Relaxed surfaces of LaRh2Ga2 (P4/nmm)

Miller indices refer to the conventional cell with roughly a = 4.3 Å, c = 9.8 Å. A slab's termination, or an adsorbate's site, needn't be the most stable one. Unless it was free, the lattice is the bulk crystal's, which may come from another functional.

A (001) slab (16 Ga, 8 La and 16 Rh atoms), relaxed in PBEsol with the first 22 atoms held:
40
Lattice="4.2939 0 0 0 8.5878 0 0 0 35.5963" pbc="T T F"
La 3.22 1.073 12.602
La 3.22 5.367 12.602
Rh 1.073 3.22 13.925
Rh 1.073 7.514 13.925
Ga 1.073 1.073 15.2
Ga 3.22 3.22 15.2
Ga 1.073 5.367 15.2
Ga 3.22 7.514 15.2
Rh 3.22 1.073 16.475
Rh 3.22 5.367 16.475
La 1.073 3.22 17.798
La 1.073 7.514 17.798
Ga 3.22 1.073 18.958
Ga 3.22 5.367 18.958
Rh 1.073 1.073 20.189
Rh 3.22 3.22 20.189
Rh 1.073 5.367 20.189
Rh 3.22 7.514 20.189
Ga 1.073 3.22 21.42
Ga 1.073 7.514 21.42
La 3.22 1.073 22.58
La 3.22 5.367 22.58
La 1.073 3.22 8.207
Ga 3.22 0.931 8.93
Ga 3.22 5.509 8.93
Rh 3.22 3.22 10.097
Rh 1.073 1.089 10.157
Rh 1.073 5.351 10.157
Rh 3.22 7.514 10.254
Ga 1.073 7.514 11.428
Ga 1.073 3.22 11.451
Rh 1.073 3.22 23.945
Rh 1.073 7.514 23.852
Ga 3.22 7.514 25.048
Ga 1.073 1.1 25.171
Ga 1.073 5.341 25.171
Ga 3.22 3.22 25.319
Rh 3.22 0.924 26.45
Rh 3.22 5.517 26.45
La 1.073 7.514 27.37

A (112) slab (16 Ga, 8 La and 16 Rh atoms), relaxed in PBEsol:
40
Lattice="6.0725 0 0 0 11.6807 0 0 0 24.7347" pbc="T T F"
Ga 0 10.51 7.896
Ga 1.697 2.756 8.308
Ga 4.376 2.756 8.308
Rh 0 4.506 8.27
La 3.036 11.301 8.536
La 3.036 5.903 8.695
Rh 0 1.083 8.812
Rh 1.546 8.799 8.752
Rh 4.526 8.799 8.752
Ga 0 6.872 9.014
Rh 3.036 3.114 10.397
Ga 3.036 8.999 10.714
Ga 1.44 1.212 10.88
Ga 4.632 1.212 10.88
La 0 4.221 10.937
Rh 1.544 6.992 11.026
Rh 4.529 6.992 11.026
La 0 9.918 11.069
Ga 3.036 5.148 11.791
Rh 3.036 11.218 11.796
Rh 0 1.094 12.938
Ga 0 7.164 12.944
La 3.036 2.394 13.666
Rh 1.492 5.32 13.709
Rh 4.58 5.32 13.709
La 3.036 8.091 13.798
Ga 1.596 11.1 13.854
Ga 4.476 11.1 13.854
Ga 0 3.313 14.02
Rh 0 9.198 14.337
Ga 3.036 5.44 15.72
Rh 3.036 11.229 15.923
Rh 1.49 3.513 15.982
Rh 4.583 3.513 15.982
La 0 6.409 16.04
La 0 1.011 16.199
Ga 1.34 9.556 16.427
Ga 4.733 9.556 16.427
Rh 3.036 7.806 16.465
Ga 3.036 1.803 16.838

A (103) slab (16 Ga, 8 La and 16 Rh atoms), relaxed in PBEsol:
40
Lattice="4.2939 0 0 0 16.2942 0 0 0 24.8431" pbc="T T F"
Ga 3.22 2.098 7.978
Ga 1.073 7.893 8.001
Rh 1.073 10.316 8.067
Rh 3.22 15.945 8.307
La 1.073 13.614 8.648
La 3.22 5.38 8.66
Ga 3.22 11.188 8.697
Rh 1.073 2.956 8.818
Rh 3.22 8.587 8.982
Ga 1.073 0.503 9.24
Rh 1.073 6.826 10.266
Ga 3.22 15.194 10.611
Rh 3.22 12.714 10.697
Ga 1.073 4.398 10.793
La 1.073 10.118 10.845
La 3.22 2.056 11.342
Ga 3.22 7.689 11.258
Rh 1.073 15.895 11.633
Rh 3.22 5.231 11.694
Ga 1.073 13.401 11.864
Ga 3.22 11.719 12.979
Rh 1.073 3.595 13.149
Rh 3.22 9.225 13.211
La 1.073 6.77 13.501
Ga 1.073 1.137 13.585
La 3.22 15.002 13.998
Ga 3.22 4.428 14.05
Rh 1.073 12.406 14.146
Ga 1.073 9.926 14.232
Rh 3.22 2 14.577
Ga 3.22 8.323 15.603
Rh 1.073 0.239 15.861
Rh 3.22 5.87 16.025
Ga 1.073 13.932 16.146
La 1.073 3.446 16.183
La 3.22 11.506 16.196
Rh 1.073 9.175 16.536
Ga 3.22 0.933 16.842
Rh 3.22 14.804 16.776
Ga 1.073 6.728 16.865

A (101) slab (12 Ga, 6 La and 12 Rh atoms), relaxed in PBEsol:
30
Lattice="4.2939 0 0 0 10.8628 0 0 0 27.3908" pbc="T T F"
La 3.22 5.807 8.173
Ga 3.22 2.495 8.812
Rh 1.073 7.739 8.966
Ga 3.22 9.015 9.07
Rh 1.073 3.694 9.157
Rh 3.22 0.389 10.168
Ga 1.073 5.79 10.422
Ga 1.073 1.6 10.58
Rh 3.22 7.017 10.812
La 1.073 9.244 11.57
La 3.22 3.887 11.796
Ga 3.22 0.703 12.629
Rh 1.073 6.23 12.807
Rh 1.073 1.861 13.128
Ga 3.22 7.411 13.258
Ga 1.073 4.131 14.132
Rh 3.22 9.681 14.263
Rh 3.22 5.312 14.584
Ga 1.073 10.839 14.762
La 1.073 7.655 15.595
La 3.22 2.298 15.82
Rh 1.073 4.525 16.579
Ga 3.22 9.942 16.811
Ga 3.22 5.751 16.969
Rh 1.073 0.29 17.222
Rh 3.22 7.848 18.234
Ga 1.073 2.527 18.321
Rh 3.22 3.803 18.425
Ga 1.073 9.047 18.579
La 1.073 5.735 19.218

A (312) slab (32 Ga, 16 La and 32 Rh atoms), relaxed in PBEsol:
80
Lattice="11.6807 0 0 5.3668 12.0212 0 0 0 25.4749" pbc="T T F"
Ga 10.53 1.688 8.017
Ga 13.667 10.291 8.287
Ga 2.412 0.493 8.4
Rh 4.394 2.005 8.36
Ga 4.431 4.424 8.389
La 11.837 6.873 8.396
Ga 15.244 8.248 8.44
La 6.43 7.082 8.455
Rh 10.909 4.047 8.58
Rh 8.054 10.057 8.564
Rh 8.67 0.525 9.136
Ga 9.006 5.456 9.065
Ga 6.643 1.91 9.226
La 10.411 10.897 9.354
Rh 12.485 1.929 9.512
Rh 3.098 6.097 9.495
La 4.996 10.972 9.518
Rh 6.772 4.393 9.614
Rh 9.258 7.878 9.614
Ga 13.007 4.366 9.764
Rh 13.582 8.654 10.302
Rh 4.901 8.1 10.745
Ga 7.256 9.125 10.656
La 3.656 2.516 10.806
La 9.577 2.813 10.822
Rh 10.944 5.721 10.852
Ga 13.349 11.018 10.888
Rh 7.709 11.654 10.857
Ga 5.038 5.566 10.996
Ga 11.243 8.225 11.153
Rh 6.604 0.902 11.585
Ga 12.159 1.082 11.78
La 8.122 6.464 11.934
Ga 6.614 3.422 11.987
Rh 12.426 3.561 12.096
Rh 9.301 9.488 12.068
Rh 15.251 12.007 12.122
La 13.794 6.347 12.161
Ga 15.073 9.429 12.252
Ga 9.724 11.931 12.318
Ga 10.48 4.816 13.157
Ga 5.131 7.318 13.223
La 6.411 10.4 13.313
Rh 2.412 1.164 13.379
Rh 4.953 4.74 13.353
Rh 10.904 7.259 13.407
Ga 8.224 1.303 13.488
La 12.083 10.283 13.541
Ga 2.679 3.644 13.694
Rh 8.233 3.824 13.89
Ga 8.961 8.522 14.322
Ga 15.166 11.18 14.479
Rh 12.496 5.093 14.618
Ga 6.856 5.729 14.587
Rh 9.261 11.026 14.623
La 5.26 1.912 14.653
La 11.181 2.209 14.669
Rh 15.304 8.647 14.729
Ga 12.948 7.622 14.819
Rh 6.622 8.093 15.173
Ga 1.831 0.36 15.711
Rh 8.065 0.332 15.861
Rh 10.946 8.869 15.861
Rh 2.352 2.797 15.963
La 3.528 5.775 15.956
Rh 5.425 10.649 15.98
La 9.794 5.849 16.121
Ga 8.195 2.815 16.249
Rh 6.168 4.2 16.338
Ga 11.199 11.291 16.41
Rh 3.928 0.679 16.895
Rh 12.15 6.69 16.911
Ga 4.96 8.499 17.035
La 13.774 9.665 17.02
Ga 10.407 0.302 17.086
Rh 10.444 2.721 17.115
Ga 12.425 4.232 17.075
La 8.367 9.874 17.079
Ga 6.538 6.456 17.188
Ga 4.308 3.038 17.458

A (100) slab (12 Ga, 6 La and 12 Rh atoms), relaxed in PBEsol with the first 10 atoms held:
30
Lattice="4.2939 0 0 0 9.9781 0 0 0 26.3747" pbc="T T F"
Rh 1.073 0 12.114
La 3.22 2.391 12.114
Ga 1.073 4.989 12.114
Rh 3.22 6.264 12.114
Ga 3.22 8.747 12.114
Rh 3.22 0 14.261
Ga 1.073 1.231 14.261
Rh 1.073 3.714 14.261
Ga 3.22 4.989 14.261
La 1.073 7.587 14.261
Ga 3.22 8.835 7.633
Ga 1.073 5.194 7.781
Rh 3.22 6.385 7.913
Rh 1.073 0.026 7.997
La 3.22 2.294 8.027
Rh 1.073 3.746 9.847
La 1.073 7.642 9.872
Rh 3.22 0.037 9.972
Ga 3.22 5.049 9.961
Ga 1.073 1.297 10.05
Ga 3.22 8.681 16.325
Ga 1.073 4.929 16.414
Rh 1.073 9.942 16.402
La 3.22 2.336 16.503
Rh 3.22 6.232 16.528
La 1.073 7.685 18.347
Rh 3.22 9.952 18.378
Rh 1.073 3.594 18.461
Ga 3.22 4.784 18.594
Ga 1.073 1.143 18.742

A (213) slab (28 Ga, 14 La and 28 Rh atoms), relaxed in PBEsol with the first 28 atoms held:
70
Lattice="9.6014 0 0 -1.9203 11.5217 0 0 0 27.1776" pbc="T T F"
Ga 2.4 4.935 11.294
Rh 1.44 10.658 11.316
Ga 1.44 0.72 11.51
Rh 0.48 6.481 11.51
Ga 4.321 1.2 12.342
Rh 3.36 6.961 12.342
Rh 2.4 2.784 12.536
Ga 1.44 8.507 12.558
La 5.281 4.41 12.706
La 4.321 9.992 12.809
Rh 9.121 0.096 12.979
Ga 8.161 5.895 12.957
Ga 7.201 1.68 13.173
Rh 6.241 7.441 13.173
Ga 0.48 2.16 14.005
Rh -0.48 7.921 14.005
Rh 8.161 3.744 14.199
Ga 7.201 9.467 14.221
La 1.44 5.37 14.369
La 0.48 10.952 14.472
Rh 5.281 1.056 14.642
Ga 4.321 6.855 14.62
Ga 3.36 2.64 14.836
Rh 2.4 8.401 14.836
Ga 6.241 3.12 15.668
Rh 5.281 8.881 15.668
Rh 4.321 4.705 15.862
Ga 3.36 10.428 15.884
Ga 0.434 2.714 8.058
La 6.315 6.807 8.155
Ga 6.857 10.302 8.195
Rh 8.331 4.4 8.543
Rh -0.796 8.875 8.514
Ga 0.683 10.778 8.947
Rh 1.519 4.785 9.058
Ga -0.328 6.53 9.136
Rh 0.576 0.561 9.171
La 3.277 2.547 9.48
Ga 6.197 3.867 9.566
La 2.459 7.964 9.577
Rh 5.083 9.576 9.64
Rh 4.349 5.494 9.826
Ga 3.332 11.271 9.765
Ga 8.122 0.184 10.595
Rh 7.233 5.974 10.668
Rh 6.206 1.767 10.853
Ga 5.294 7.511 10.942
La -0.456 3.377 11.006
La -1.422 9.021 11.076
La 7.183 6.341 16.102
La 8.138 0.464 16.172
Ga 0.467 7.852 16.236
Rh 1.475 2.074 16.324
Rh -1.473 9.388 16.509
Ga -0.441 3.657 16.582
Ga 2.429 4.091 17.413
Rh 1.411 9.869 17.352
Rh 0.678 5.786 17.537
La 3.302 7.399 17.6
Ga -0.436 11.495 17.611
La 4.404 1.293 17.698
Rh 7.105 3.279 18.007
Ga 6.089 8.833 18.042
Rh 4.242 10.577 18.12
Ga 5.078 4.584 18.231
Rh 7.032 10.963 18.635
Rh 6.557 6.487 18.664
Ga 8.506 5.06 18.983
La -0.554 8.555 19.022
Ga 7.248 1.126 19.12

A (212) slab (24 Ga, 12 La and 24 Rh atoms), relaxed in PBEsol with the first 22 atoms held:
60
Lattice="9.6014 0 0 1.9203 10.6917 0 0 0 26.3729" pbc="T T F"
Rh 3.361 6.743 11.404
Rh 6.241 9.467 11.384
La 7.201 0.355 11.805
Rh 5.281 2.932 11.842
Ga 11.042 8.277 11.842
Ga 0.48 1.783 12.285
Ga 3.361 4.425 12.296
Rh 8.161 3.276 12.738
Ga 4.321 8.622 12.738
La 6.241 5.853 12.776
Rh 9.121 7.433 13.196
Rh 2.4 10.157 13.177
La 3.361 1.045 13.597
Rh 1.44 3.621 13.634
Ga 7.201 8.967 13.634
Ga 6.241 2.472 14.077
Ga 9.121 5.115 14.088
Rh 4.321 3.966 14.531
Ga 10.082 9.312 14.531
La 2.4 6.543 14.568
Rh 6.241 0.155 14.969
Rh 5.281 8.122 14.988
Rh 3.597 1.927 8.497
Rh 1.276 5.486 8.522
Ga 8.767 6.674 8.451
Ga 1.347 2.989 8.617
La 7.333 9.759 8.575
Ga 8.258 0.282 8.751
Ga 2.594 7.44 9.102
La 4.311 4.323 9.152
Rh 6.333 1.7 9.318
Rh 10.059 8.604 9.449
Rh 6.87 6.108 9.856
Ga 5.095 7.755 9.898
Rh 9.13 2.162 10.05
La 3.386 10.471 10.062
Ga 7.249 3.736 10.449
Ga 4.327 1.063 10.622
Rh 2.386 2.605 10.956
La 10.129 5.158 10.988
Ga 8.198 7.93 10.982
La 9.074 1.74 15.385
Rh 7.215 4.293 15.417
Ga 3.324 9.66 15.391
Ga 5.274 5.835 15.751
Ga 2.353 3.162 15.924
Rh 10.072 4.736 16.323
La 8.136 7.119 16.311
Rh 2.732 0.79 16.517
Ga 6.427 9.835 16.475
Rh 11.064 8.986 16.923
Rh 3.269 5.198 17.055
La 5.29 2.575 17.22
Ga 8.928 10.15 17.271
Ga 1.344 6.616 17.622
Ga 8.254 3.909 17.756
La 4.189 7.831 17.798
Ga 0.834 0.223 17.922
Rh 8.325 1.412 17.851
Rh 6.004 4.971 17.876
